Relaxed structures from a DFT study of Cl on O's site in amorphous In-Zn oxide (In:Zn = 5:1)

They can include metastable forms and reference structures, such as a clean host or a free molecule. Learned potentials proposed many of the starting structures, and made any amorphous part.

A periodic cell (ClIn60O101Zn12, charge +1), relaxed in r2SCAN:
174
Lattice="13.2563 0 0 0 13.2563 0 0 0 13.2563" pbc="T T T"
O 2.402 1.966 0.1
In 1.551 8.279 0.147
O 10.062 1.576 0.204
In 11.866 6.129 0.152
In 0.939 3.491 0.684
O 10.781 11.951 0.669
O 7.372 7.371 0.886
O 11.364 8.176 0.889
In 11.887 0.615 0.95
In 3.98 5.295 1.049
O 9.874 5.943 1.004
O 3.103 9.617 0.97
O 7.768 3.687 1.142
O 0.24 9.813 1.054
In 4.222 1.266 1.178
Zn 9.334 8.217 1.193
O 0.694 13.026 1.159
O 2.674 6.961 1.328
In 1.786 11.253 1.327
In 6.351 11.159 1.54
O 13.03 2.234 1.878
In 9.259 2.338 2.003
O 4.808 3.281 1.979
O 2.316 4.277 1.981
O 12.925 5.159 1.958
O 5.304 12.938 2.348
Zn 1.355 5.986 2.632
In 3.594 8.488 2.63
O 10.519 0.653 2.728
O 7.96 11.739 2.706
O 4.797 6.555 2.772
In 12.328 8.621 2.786
O 5.673 9.379 2.755
In 10.069 11.733 2.751
O 3.003 1.279 2.886
In 6.747 7.292 2.905
In 0.919 0.756 3.04
In 6.601 3.733 2.994
O 10.646 9.785 3.039
In 9.641 5.807 3.096
O 0.886 7.798 3.13
O 8.755 7.84 3.075
O 7.583 1.896 3.217
O 10.268 3.788 3.183
In 12.317 3.663 3.316
O 2.613 11.16 3.265
In 3.326 3.371 3.595
O 7.607 5.44 3.559
O 12.824 12.392 3.573
In 7.006 0.01 3.755
O 11.207 7.069 4.064
In 3.825 12.814 4.058
O 2.41 5.338 4.373
O 12.897 1.858 4.467
O 5.103 4.174 4.574
In 0.991 11.233 4.611
In 11.387 0.363 4.698
O 3.166 8.351 4.687
In 9.712 8.766 4.689
In 4.147 6.432 4.832
In 6.049 9.723 4.804
O 5.486 11.693 4.902
O 10.245 11.937 4.859
O 1.888 13.168 4.881
Zn 1.257 8.075 5.017
O 13.023 9.489 4.987
O 12.65 4.533 5.238
O 2.199 2.749 5.298
O 5.871 7.709 5.294
O 8.011 9.854 5.295
O 4.766 0.901 5.515
O 7.814 0.058 5.661
In 1.39 4.609 6.048
In 11.766 6.392 5.978
In 0.786 1.152 6.12
O 8.074 3.64 6.063
O 10.537 1.686 6.172
O 9.594 7.056 6.213
In 6.118 4.365 6.343
O 0.712 6.671 6.427
In 8.904 11.451 6.36
Zn 11.627 3.3 6.469
O 10.285 9.723 6.612
O 12.551 12.803 6.606
In 3.567 2.083 6.733
In 12.246 10.511 6.718
O 1.302 10.924 6.682
In 8.496 1.764 6.775
In 5.896 12.822 6.758
O 4.286 5.895 6.879
In 8.96 5.213 7.15
O 11.011 4.889 7.401
O 12.966 2.353 7.48
O 7.02 5.843 7.461
In 5.656 7.428 7.493
O 5.01 3.199 7.659
O 7.288 11.559 7.736
O 2.192 0.877 7.765
O 2.225 3.834 7.848
In 2.87 10.308 7.831
In 9.071 8.296 7.864
In 11.31 0.693 8.035
O 6.927 1 8.011
O 4.49 11.757 7.953
Cl 11.893 7.952 8.173
O 9.988 12.158 8.166
O 7.083 8.682 8.274
O 4.364 8.899 8.331
Zn 0.662 12.375 8.289
In 0.963 6.971 8.504
O 9.502 1.498 8.72
In 3.858 4.867 8.735
O 12.571 10.874 8.773
O 1.659 8.845 8.991
In 1.121 2.175 9.082
O 7.655 3.649 9.07
O 9.235 6.273 9.059
In 6.132 10.39 9.077
In 8.257 12.951 9.291
O 12.915 0.514 9.394
In 6.011 2.326 9.355
O 2.013 11.517 9.382
O 13.172 5.574 9.57
In 11.13 5.433 9.682
O 5.341 6.173 9.66
O 9.462 9.222 9.656
O 2.574 6.305 9.772
In 10.721 10.806 9.755
In 3.728 12.631 9.811
In 7.36 5.6 9.946
O 5.411 0.495 10.212
In 3.457 8.267 10.178
O 4.599 3.579 10.302
O 10.967 3.456 10.358
O 7.489 11.34 10.432
In 9.04 2.77 10.454
In 0.624 10.192 10.467
O 4.524 10.674 10.487
O 2.522 0.9 10.666
O 1.234 3.26 10.792
O 10.392 12.482 10.981
O 8.091 0.999 11.103
Zn 12.246 13.036 11.07
O 11.867 9.618 11.2
In 1.158 5.365 11.284
In 9.647 8.037 11.311
Zn 12.399 2.874 11.457
Zn 4.637 5.791 11.507
O 10.789 6.372 11.549
O 7.749 7.033 11.515
In 3.278 2.712 11.597
O 7.86 4.149 11.648
O 2.191 9.315 11.647
O 0.278 11.782 11.835
Zn 6.333 0.292 11.888
O 4.54 7.821 11.903
Zn 7.735 10.589 12.151
O 12.77 1.208 12.33
O 3.001 4.811 12.349
In 1.518 0.173 12.413
O 0.384 6.924 12.464
In 4.028 10.306 12.454
O 12.892 4.352 12.602
Zn 6.312 7.969 12.642
In 9.258 13.123 12.612
O 5.283 1.802 12.727
O 9.259 9.499 12.825
Zn 6.445 3.325 12.922
O 5.694 5.198 13.071
O 6.057 9.977 13.096
O 7.352 12.399 13.146
In 8.068 5.555 13.233
In 11.651 10.127 13.185
O 3.202 12.221 13.189

A periodic cell (ClIn60O101Zn12, charge +1), relaxed in HSE06:
174
Lattice="13.2563 0 0 0 13.2563 0 0 0 13.2563" pbc="T T T"
O 2.413 1.976 0.103
In 11.875 6.138 0.144
O 10.068 1.549 0.22
In 1.56 8.273 0.166
In 0.938 3.496 0.703
O 10.8 11.926 0.682
O 7.38 7.339 0.856
O 11.369 8.195 0.893
In 11.901 0.602 0.961
In 3.971 5.289 1.046
O 9.891 5.954 0.99
O 3.111 9.599 0.989
O 0.258 9.809 1.046
In 4.243 1.333 1.206
O 7.784 3.706 1.154
Zn 9.335 8.21 1.159
O 0.704 13.02 1.175
O 2.689 6.958 1.344
In 1.794 11.245 1.332
In 6.359 11.175 1.532
O 13.047 2.225 1.884
In 9.27 2.336 1.994
O 4.828 3.312 2.007
O 2.334 4.27 1.982
O 12.936 5.129 1.95
O 5.323 12.952 2.351
Zn 1.359 5.976 2.635
In 3.656 8.463 2.608
O 10.536 0.649 2.714
O 7.958 11.748 2.697
In 10.063 11.732 2.744
O 4.829 6.558 2.785
In 12.31 8.628 2.783
O 5.71 9.367 2.755
O 3.021 1.301 2.893
In 6.772 7.287 2.859
In 0.937 0.759 3.044
In 6.627 3.745 3.01
O 8.761 7.859 3.049
In 9.651 5.813 3.072
O 0.813 7.755 3.139
O 10.672 9.806 3.094
O 7.595 1.901 3.197
O 10.278 3.796 3.15
In 12.315 3.652 3.308
O 2.598 11.217 3.266
O 7.633 5.456 3.542
In 3.347 3.398 3.612
O 12.847 12.414 3.601
In 7.025 0.02 3.745
O 11.174 7.059 4.084
In 3.836 12.822 4.051
O 2.447 5.34 4.378
O 12.89 1.862 4.461
O 5.14 4.167 4.587
O 3.156 8.335 4.627
In 1.011 11.272 4.638
In 11.388 0.365 4.685
In 9.703 8.764 4.687
In 4.163 6.455 4.846
In 6.073 9.726 4.797
O 10.184 11.995 4.829
O 5.475 11.677 4.903
O 1.903 13.207 4.888
Zn 1.254 8.083 4.996
O 13.067 9.528 5.009
O 12.661 4.534 5.219
O 2.207 2.765 5.295
O 8.022 9.851 5.307
O 5.832 7.753 5.357
O 4.752 0.872 5.532
O 7.785 0.074 5.657
In 1.394 4.621 6.028
In 11.773 6.381 5.969
In 0.759 1.159 6.109
O 8.057 3.646 6.112
O 10.52 1.675 6.16
O 9.563 7.096 6.227
Zn 11.608 3.3 6.444
In 6.099 4.357 6.381
O 0.718 6.665 6.429
In 8.912 11.462 6.352
O 10.303 9.755 6.593
O 12.54 12.796 6.595
In 3.546 2.052 6.712
In 12.275 10.502 6.731
O 1.345 10.956 6.698
In 8.484 1.762 6.778
In 5.894 12.803 6.751
O 4.298 5.889 6.884
In 8.949 5.256 7.129
O 10.989 4.902 7.354
O 12.933 2.349 7.46
O 7.008 5.838 7.479
In 5.651 7.428 7.519
O 4.965 3.175 7.647
O 7.289 11.548 7.713
O 2.15 0.912 7.757
O 2.179 3.872 7.84
In 9.053 8.345 7.84
In 2.881 10.321 7.866
In 11.295 0.678 8.014
O 6.915 0.983 8.011
O 4.506 11.756 7.987
Cl 11.891 7.945 8.108
O 9.975 12.158 8.179
O 7.076 8.681 8.302
Zn 0.678 12.388 8.3
O 4.352 8.892 8.361
In 0.945 6.976 8.5
O 9.495 1.497 8.701
In 3.827 4.856 8.726
O 12.579 10.876 8.771
In 1.077 2.21 9.043
O 1.649 8.843 8.998
O 7.585 3.611 9.109
O 9.225 6.227 9.066
In 6.127 10.401 9.074
In 5.958 2.3 9.34
In 8.242 12.946 9.276
O 12.897 0.529 9.371
O 2.029 11.521 9.399
O 13.135 5.622 9.593
O 9.526 9.193 9.631
In 11.106 5.428 9.7
O 5.326 6.124 9.663
O 2.549 6.301 9.762
In 10.739 10.804 9.759
In 7.344 5.57 9.939
In 3.746 12.614 9.867
O 5.42 0.491 10.237
In 3.43 8.246 10.18
O 4.533 3.54 10.274
In 9.014 2.758 10.431
O 10.931 3.465 10.382
O 7.515 11.316 10.399
In 0.642 10.206 10.478
O 4.547 10.686 10.515
O 2.529 0.878 10.696
O 1.204 3.26 10.757
O 10.43 12.45 11.003
O 8.132 0.973 11.096
Zn 12.276 13.043 11.062
O 11.908 9.646 11.202
In 1.136 5.363 11.281
In 9.608 8.016 11.287
Zn 12.369 2.871 11.483
Zn 4.611 5.778 11.503
O 7.737 7.007 11.493
In 3.214 2.715 11.575
O 10.789 6.393 11.554
O 7.87 4.146 11.656
O 2.191 9.291 11.656
O 0.305 11.796 11.829
Zn 6.366 0.319 11.909
O 4.537 7.817 11.883
Zn 7.718 10.59 12.139
O 12.77 1.203 12.347
O 2.969 4.806 12.341
In 1.531 0.166 12.436
O 0.402 6.907 12.503
In 4.02 10.279 12.459
O 12.905 4.348 12.607
Zn 6.31 7.953 12.623
In 9.289 13.111 12.601
O 5.324 1.792 12.774
O 9.243 9.468 12.788
Zn 6.448 3.343 12.94
O 5.663 5.196 13.069
O 6.046 9.98 13.113
O 7.395 12.382 13.135
In 8.095 5.541 13.218
In 11.677 10.124 13.176
O 3.173 12.162 13.173

A periodic cell (ClIn60O101Zn12, charge -1), relaxed in r2SCAN:
174
Lattice="13.2563 0 0 0 13.2563 0 0 0 13.2563" pbc="T T T"
O 2.348 1.991 0.134
In 11.791 6.186 0.099
In 1.554 8.321 0.134
O 3.213 12.346 0.093
O 10.012 1.506 0.199
In 0.898 3.543 0.712
O 10.739 11.918 0.688
O 7.343 7.357 0.772
In 11.85 0.594 0.927
O 9.828 5.863 0.977
O 11.339 8.106 0.994
O 3.03 9.675 0.974
O 0.16 9.805 1.04
In 3.963 5.285 1.067
Zn 9.288 8.122 1.119
In 4.13 1.17 1.18
O 7.729 3.581 1.179
O 0.636 13.044 1.181
O 2.674 6.977 1.313
In 1.667 11.255 1.361
In 6.325 11.192 1.591
O 12.992 2.239 1.876
In 9.251 2.279 2.02
O 4.808 3.188 2.026
O 2.317 4.268 2.007
O 12.94 5.149 1.969
O 5.273 12.938 2.393
Zn 1.353 6.017 2.616
In 3.59 8.492 2.598
O 10.56 0.656 2.744
O 7.914 11.853 2.713
O 4.795 6.541 2.767
In 6.736 7.3 2.775
In 12.324 8.648 2.823
O 5.661 9.337 2.79
In 10.011 11.746 2.773
O 2.953 1.263 2.929
In 6.598 3.698 3.037
O 8.736 7.837 3.031
In 0.903 0.785 3.056
In 9.634 5.799 3.069
O 0.905 7.835 3.115
O 10.646 9.818 3.094
O 10.244 3.772 3.18
O 7.635 1.902 3.345
In 12.289 3.662 3.316
O 2.522 11.186 3.294
O 7.59 5.451 3.479
In 3.343 3.369 3.609
O 12.885 12.434 3.639
In 6.921 0.055 3.845
O 11.18 7.059 4.045
In 3.81 12.738 4.041
O 2.466 5.382 4.323
O 12.943 1.884 4.497
O 5.121 4.169 4.603
In 11.416 0.366 4.727
O 3.211 8.378 4.673
In 9.667 8.748 4.682
In 0.986 11.302 4.739
In 4.2 6.458 4.845
In 6.035 9.655 4.841
O 5.422 11.6 4.946
O 10.213 11.993 4.863
Zn 1.288 8.133 4.999
O 13.032 9.519 4.977
O 1.987 13.204 5.047
O 12.624 4.529 5.227
O 8.014 9.945 5.18
O 4.99 0.869 5.298
O 2.291 2.813 5.408
O 5.913 7.673 5.364
O 7.807 13.24 5.724
In 1.375 4.703 5.936
In 11.768 6.418 5.962
O 8.046 3.662 6.067
In 0.798 1.228 6.187
O 10.555 1.702 6.182
O 0.651 6.767 6.319
O 9.632 7.111 6.257
In 6.073 4.347 6.412
In 8.893 11.422 6.38
Zn 11.631 3.324 6.536
In 3.711 1.809 6.57
O 10.294 9.722 6.585
O 12.61 12.835 6.622
In 8.491 1.769 6.731
In 12.279 10.355 6.808
O 1.272 10.839 6.769
In 5.89 12.7 6.787
O 4.361 5.928 6.892
In 8.972 5.272 7.107
O 11.011 4.928 7.401
O 7.026 5.785 7.54
O 12.964 2.387 7.559
O 4.829 3.174 7.64
In 5.745 7.449 7.557
O 4.156 12.055 7.742
O 2.244 1.092 7.816
O 6.858 1.036 7.929
O 1.885 4.634 7.914
In 2.923 10.274 7.884
O 7.198 11.503 7.88
In 11.296 0.63 8.049
In 9.318 8.353 8.046
O 7.287 8.697 8.103
O 9.941 12.171 8.12
Cl 12.008 7.955 8.191
Zn 0.608 12.27 8.29
In 1.101 6.706 8.441
O 4.522 8.98 8.477
O 9.495 1.518 8.69
In 3.805 4.904 8.722
O 12.441 10.876 8.829
O 1.729 8.703 8.933
O 7.601 3.56 9.051
O 9.228 6.26 9.066
In 1.046 2.103 9.2
In 8.212 13.026 9.221
In 5.928 2.322 9.33
O 12.936 0.456 9.386
In 6.477 10.167 9.418
O 2.003 11.469 9.399
O 5.323 6.169 9.638
O 13.102 5.691 9.714
In 3.722 12.674 9.741
In 11.086 5.511 9.796
In 10.434 10.73 9.839
In 7.306 5.46 9.89
O 2.61 6.274 9.971
O 5.449 0.488 10.179
In 3.463 8.215 10.222
O 4.535 3.603 10.288
O 10.907 3.507 10.418
O 8.206 11.31 10.402
In 9.014 2.719 10.466
In 0.581 10.159 10.45
O 4.717 10.923 10.549
O 2.527 0.911 10.682
O 1.223 3.286 10.81
O 7.187 9.009 11.015
O 10.54 12.53 10.967
O 8.078 0.943 11.075
In 9.215 8.074 11.147
Zn 12.362 12.93 11.09
O 11.862 9.716 11.2
In 1.134 5.389 11.345
Zn 12.313 2.875 11.516
Zn 4.614 5.741 11.521
O 7.744 6.598 11.544
O 10.689 6.605 11.546
In 3.25 2.734 11.634
O 2.231 9.373 11.622
O 7.771 3.901 11.689
Zn 6.316 0.3 11.894
O 0.451 11.779 11.851
O 4.461 7.699 11.965
Zn 7.653 10.526 12.193
O 12.767 1.209 12.32
O 2.932 4.759 12.436
In 1.531 0.212 12.458
O 0.364 6.954 12.517
Zn 6.312 7.981 12.456
In 3.988 10.462 12.461
In 9.266 13.03 12.52
O 12.825 4.38 12.613
O 5.189 1.73 12.729
O 9.321 9.455 12.861
Zn 6.395 3.201 12.961
O 5.643 5.071 13.092
O 7.335 12.361 13.086
In 8.007 5.41 13.246
O 5.887 10.045 13.239
In 11.495 10.009 13.202

A periodic cell (ClIn60O101Zn12, charge -1), relaxed in HSE06:
174
Lattice="13.2563 0 0 0 13.2563 0 0 0 13.2563" pbc="T T T"
O 2.349 1.986 0.129
In 11.801 6.204 0.082
O 3.175 12.303 0.082
O 10.012 1.485 0.225
In 1.543 8.324 0.162
In 0.897 3.548 0.732
O 7.364 7.333 0.738
O 10.747 11.91 0.714
In 11.855 0.587 0.949
In 3.958 5.287 1.049
O 9.853 5.865 0.962
O 11.344 8.123 0.982
O 3.026 9.666 0.995
O 0.164 9.815 1.034
Zn 9.297 8.128 1.098
In 4.143 1.238 1.209
O 7.746 3.61 1.189
O 0.633 13.037 1.2
O 2.696 6.98 1.315
In 1.671 11.252 1.379
In 6.326 11.243 1.576
O 13.009 2.229 1.884
In 9.255 2.28 2.023
O 4.823 3.209 2.041
O 2.342 4.266 1.998
O 12.96 5.107 1.975
O 5.272 12.965 2.402
Zn 1.36 6.012 2.604
In 3.659 8.472 2.561
O 10.569 0.661 2.75
In 6.761 7.292 2.725
O 7.904 11.864 2.72
O 4.83 6.541 2.767
In 12.295 8.657 2.814
O 5.699 9.327 2.778
In 10.001 11.752 2.783
O 2.956 1.29 2.939
In 6.615 3.712 3.038
In 9.639 5.799 3.042
O 8.739 7.845 3.013
In 0.915 0.787 3.067
O 0.833 7.802 3.084
O 10.644 9.829 3.129
O 10.255 3.778 3.154
O 7.626 1.902 3.315
In 12.289 3.645 3.316
O 2.492 11.25 3.31
O 7.608 5.462 3.473
In 3.361 3.402 3.618
O 12.895 12.459 3.662
In 6.928 0.065 3.856
O 11.149 7.044 4.047
In 3.81 12.756 4.049
O 2.5 5.397 4.315
O 12.948 1.889 4.501
O 5.153 4.154 4.604
O 3.194 8.361 4.596
In 11.427 0.37 4.73
In 9.658 8.737 4.685
In 4.215 6.492 4.845
In 6.072 9.678 4.811
In 0.977 11.344 4.774
Zn 1.279 8.13 4.943
O 5.424 11.604 4.939
O 10.178 12.043 4.852
O 13.051 9.538 4.962
O 1.997 13.235 5.066
O 12.645 4.523 5.212
O 8.034 9.946 5.193
O 4.974 0.851 5.333
O 2.299 2.85 5.404
O 5.869 7.74 5.41
O 7.794 0 5.732
In 1.381 4.743 5.907
In 11.765 6.396 5.94
O 8.043 3.655 6.11
In 0.801 1.258 6.195
O 10.554 1.694 6.19
O 0.625 6.79 6.298
O 9.629 7.131 6.268
In 6.077 4.36 6.419
In 8.912 11.43 6.38
Zn 11.656 3.314 6.543
In 3.703 1.837 6.556
O 10.307 9.722 6.579
O 12.645 12.874 6.621
In 8.489 1.764 6.752
In 12.324 10.203 6.834
O 1.282 10.798 6.77
In 5.886 12.686 6.795
O 4.399 5.92 6.873
In 8.978 5.29 7.091
O 11.003 4.928 7.347
O 7.04 5.795 7.533
O 12.98 2.389 7.587
O 4.833 3.179 7.623
In 5.745 7.455 7.565
O 2.258 1.124 7.808
O 4.173 12.024 7.772
O 1.904 4.745 7.865
In 2.923 10.27 7.912
O 7.205 11.488 7.856
In 11.289 0.614 8.023
O 6.859 1.013 7.953
In 9.308 8.364 8.047
O 7.28 8.683 8.143
O 9.938 12.17 8.131
Cl 12.003 7.925 8.178
Zn 0.568 12.229 8.262
In 1.097 6.712 8.438
O 4.489 8.946 8.489
O 9.499 1.511 8.69
In 3.802 4.91 8.707
O 12.437 10.83 8.812
O 1.711 8.698 8.948
O 7.556 3.542 9.084
O 9.244 6.224 9.054
In 1.031 2.006 9.235
In 8.218 13.018 9.217
In 5.891 2.309 9.316
O 12.893 0.418 9.382
In 6.486 10.175 9.429
O 1.987 11.472 9.391
O 5.329 6.12 9.63
O 13.09 5.721 9.724
In 11.081 5.513 9.826
In 10.443 10.694 9.828
In 3.718 12.656 9.754
In 7.314 5.459 9.868
O 2.609 6.269 9.979
O 5.41 0.508 10.204
In 3.436 8.211 10.232
O 4.468 3.564 10.253
O 10.877 3.522 10.449
O 8.141 11.325 10.391
In 8.994 2.718 10.453
In 0.59 10.169 10.468
O 4.7 10.907 10.554
O 2.498 0.884 10.694
O 1.198 3.275 10.774
O 7.189 9.012 11.026
O 10.524 12.449 11.004
O 8.102 0.935 11.073
In 9.213 8.093 11.137
Zn 12.336 12.921 11.102
O 11.892 9.72 11.207
In 1.127 5.38 11.336
Zn 12.299 2.88 11.537
Zn 4.585 5.728 11.502
O 7.77 6.588 11.512
O 10.691 6.63 11.547
In 3.203 2.727 11.616
O 2.225 9.362 11.642
O 7.789 3.897 11.704
O 0.447 11.788 11.845
Zn 6.331 0.323 11.896
O 4.464 7.689 11.942
Zn 7.643 10.532 12.193
O 12.746 1.196 12.329
O 2.908 4.74 12.429
Zn 6.317 7.951 12.421
In 1.521 0.197 12.484
In 3.972 10.458 12.469
In 9.274 13.034 12.529
O 12.842 4.38 12.62
O 0.39 6.931 12.551
O 5.208 1.732 12.763
O 9.332 9.46 12.844
Zn 6.397 3.225 12.977
O 5.621 5.08 13.08
O 7.359 12.369 13.091
In 8.049 5.405 13.215
In 11.5 10.023 13.191
O 5.867 10.086 13.254

A periodic cell (In60O102Zn12), relaxed in r2SCAN:
174
Lattice="13.2563 0 0 0 13.2563 0 0 0 13.2563" pbc="T T T"
O 5.699 5.019 0.036
O 10.149 1.713 0.089
In 7.913 5.56 0.066
O 3.216 12.423 0.053
In 11.993 6.263 0.184
In 1.181 3.64 0.663
O 3.008 9.722 0.694
O 10.597 12.048 0.665
O 11.357 8.162 0.941
In 11.904 0.573 0.978
O 9.747 6.038 1.03
O 7.119 7.326 1.012
In 4.159 1.012 1.06
In 1.591 11.235 1.104
O 7.807 3.632 1.21
O 0.68 13.117 1.152
In 4.056 5.225 1.31
Zn 9.284 8.141 1.287
O 13.059 10.27 1.28
O 3.025 7.062 1.608
In 6.331 11.17 1.578
O 13.122 2.346 1.797
O 4.886 3.051 1.946
O 13.034 5.274 1.874
In 9.329 2.355 2.003
O 2.333 4.314 2.318
O 5.28 12.875 2.396
Zn 1.377 6.213 2.598
O 10.582 0.731 2.72
In 12.351 8.848 2.732
In 3.232 9.023 2.707
O 5.451 9.467 2.73
O 2.998 1.138 2.838
In 9.984 11.814 2.802
O 1.009 8.122 2.889
O 7.86 11.67 2.899
In 0.924 0.822 3.023
O 10.491 9.825 2.98
In 6.614 3.59 3.058
O 10.358 3.83 3.109
In 9.585 5.798 3.126
In 6.611 7.093 3.05
O 2.446 11.087 3.139
In 12.408 3.747 3.235
O 4.917 5.809 3.193
O 8.611 7.805 3.17
O 7.712 1.812 3.27
In 3.508 3.1 3.528
O 12.797 12.536 3.567
O 7.605 5.284 3.746
In 6.896 0.036 3.861
O 11.158 7.089 4.002
In 3.792 12.608 4.007
O 13.056 1.988 4.479
O 1.843 6.036 4.617
In 6.288 9.739 4.634
In 0.815 11.267 4.609
In 9.799 8.728 4.674
In 11.491 0.479 4.758
O 5.218 3.374 4.788
In 3.868 6.724 4.798
O 3.028 8.63 4.773
O 12.95 9.505 4.843
Zn 1.108 8.006 4.903
O 10.257 12.093 4.875
O 1.938 13.109 4.899
O 5.453 11.553 4.963
O 5.871 7.768 5.085
O 12.524 4.594 5.218
O 2.428 2.9 5.335
O 4.914 0.677 5.361
O 8.153 9.79 5.466
O 7.824 13.228 5.735
In 1.256 4.544 5.971
In 11.576 6.346 5.952
In 1.066 1.277 6.144
In 6.141 4.652 6.144
O 8.023 3.631 6.151
O 10.587 1.772 6.256
O 9.57 6.901 6.268
In 9.074 11.405 6.413
In 4.062 2.154 6.465
Zn 11.748 3.307 6.615
O 4.486 5.927 6.58
O 1.179 10.87 6.643
O 12.717 13.224 6.645
In 8.434 1.733 6.725
O 13.162 7.464 6.682
O 10.506 9.481 6.682
In 5.91 12.66 6.79
In 12.655 9.584 7.066
O 0.295 2.904 7.316
In 8.939 5.069 7.379
O 7.111 6.008 7.394
In 5.649 7.533 7.38
O 11.015 4.84 7.578
O 2.027 5.383 7.614
O 2.607 1.185 7.743
O 4.891 3.556 7.692
In 9.01 8.239 7.804
In 2.776 10.26 7.817
O 7.371 11.611 7.859
O 6.76 1.068 7.994
In 11.215 0.643 8.055
O 3.979 8.653 8.095
O 4.526 11.644 8.052
Zn 0.449 12.257 8.111
O 7.061 8.81 8.171
O 9.983 12.18 8.17
In 1.022 6.954 8.496
O 9.405 1.541 8.711
O 1.056 8.993 8.696
In 3.702 5.041 8.808
O 12.429 10.897 8.776
O 7.729 3.847 9.043
In 1.169 2.148 9.142
In 6.025 2.654 9.204
O 9.195 6.287 9.218
O 1.968 11.638 9.228
O 12.874 0.683 9.311
In 6.304 10.473 9.292
In 8.273 13.01 9.287
O 5.291 6.482 9.386
In 3.59 13.001 9.487
O 9.772 8.976 9.564
O 13.054 5.813 9.693
In 11.078 5.407 9.833
In 10.589 10.823 9.838
In 7.194 5.723 9.986
O 2.546 6.505 10.018
O 4.799 1.354 10.114
O 2.119 3.709 10.091
In 3.937 8.071 10.167
O 8.017 11.213 10.447
In 8.891 2.8 10.503
O 10.813 3.455 10.546
O 4.851 4.08 10.486
In 0.638 10.227 10.452
O 2.225 0.995 10.62
O 5.388 9.392 10.757
O 4.99 12.072 10.873
O 10.451 12.658 10.924
O 7.897 0.986 11.048
Zn 12.342 13.055 11.021
In 1.173 5.335 11.246
In 9.507 7.95 11.319
O 2.505 9.411 11.301
O 11.877 9.804 11.264
In 3.542 2.618 11.411
O 7.591 7.044 11.613
Zn 6.08 0.211 11.683
O 7.75 4.156 11.69
O 10.82 6.42 11.67
Zn 4.542 5.487 11.776
O 0.449 11.854 11.801
Zn 11.757 2.835 12.067
O 4.31 7.346 12.222
Zn 7.703 10.603 12.246
In 4.144 10.655 12.171
O 12.716 1.209 12.338
In 1.501 0.317 12.453
O 12.983 4.281 12.509
O 0.65 6.928 12.586
In 9.218 13.191 12.558
O 5.32 1.699 12.725
O 2.805 4.714 12.693
Zn 6.104 8.055 12.735
O 9.225 9.404 12.873
Zn 6.463 3.189 13.046
In 2.379 7.924 13.009
O 2.505 2.041 13.236
O 6.007 10.034 13.159
In 11.436 10.123 13.237
O 7.38 12.401 13.164
